Relaxed surfaces of Sc3TlN2 (P63/mmc)

Miller indices refer to the conventional cell with roughly a = 3.2 Å, c = 20.2 Å. A slab's termination, or an adsorbate's site, needn't be the most stable one. Unless it was free, the lattice is the bulk crystal's, which may come from another functional.

A (10-17) slab (24 N, 36 Sc and 12 Tl atoms), relaxed in r2SCAN with the first 27 atoms held:
72
Lattice="3.253 0 0 1.6265 28.0365 0 0 0 26.8088" pbc="T T F"
N 3.253 4.811 11.349
Tl 1.627 27.615 11.455
Sc 1.627 17.037 11.557
N 3.253 18.499 11.683
Sc 3.253 2.689 11.891
Sc 1.627 9.495 12.021
Sc 1.627 20.11 11.956
N 3.253 21.721 12.229
Sc 1.627 23.183 12.354
Tl 1.627 12.606 12.456
N 1.627 7.373 12.562
Sc 1.627 5.101 12.957
N 1.627 2.83 13.351
Tl 3.253 25.633 13.457
Sc 3.253 15.056 13.559
N 1.627 16.518 13.685
Sc 1.627 0.707 13.893
Sc 3.253 7.514 14.023
Sc 3.253 18.129 13.958
N 1.627 19.74 14.231
Sc 3.253 21.202 14.357
Tl 3.253 10.624 14.459
N 3.253 5.391 14.565
Sc 3.253 3.12 14.959
N 3.253 0.848 15.354
Tl 1.627 23.652 15.46
Sc 1.627 13.074 15.562
Tl 3.253 3.715 7.205
Sc 1.627 21.042 7.615
N 3.253 22.439 7.776
Sc 3.253 6.657 7.954
Sc 1.627 13.215 7.996
Tl 1.627 16.615 8.137
Sc 1.627 23.991 8.105
N 3.253 25.651 8.294
Sc 1.627 27.044 8.395
N 1.627 11.381 8.797
Sc 1.627 9.21 8.982
Tl 1.627 1.565 9.22
N 1.627 6.808 9.32
Sc 3.253 19.008 9.546
N 1.627 20.472 9.689
Sc 1.627 4.642 9.887
Sc 3.253 22.066 9.998
Sc 3.253 11.538 10.075
N 1.627 23.692 10.237
Tl 3.253 14.657 10.347
Sc 3.253 25.166 10.411
N 3.253 9.369 10.54
Sc 3.253 7.095 10.94
N 3.253 14.551 15.699
Sc 1.627 16.171 15.923
Sc 1.627 26.731 15.915
Sc 1.627 5.555 16.048
N 3.253 17.758 16.22
Sc 1.627 19.225 16.358
N 1.627 3.428 16.595
Tl 1.627 8.638 16.691
Sc 1.627 1.195 16.965
N 3.253 27.023 17.373
Sc 3.253 11.197 17.558
N 1.627 12.59 17.665
Tl 3.253 21.586 17.701
Sc 3.253 14.264 17.841
Sc 3.253 3.468 18.04
N 1.627 15.814 18.151
N 3.253 1.491 18.326
Sc 3.253 17.215 18.299
Sc 3.253 24.799 18.339
Tl 3.253 6.486 18.752
Sc 1.627 27.389 18.8
N 1.627 25.467 19.267
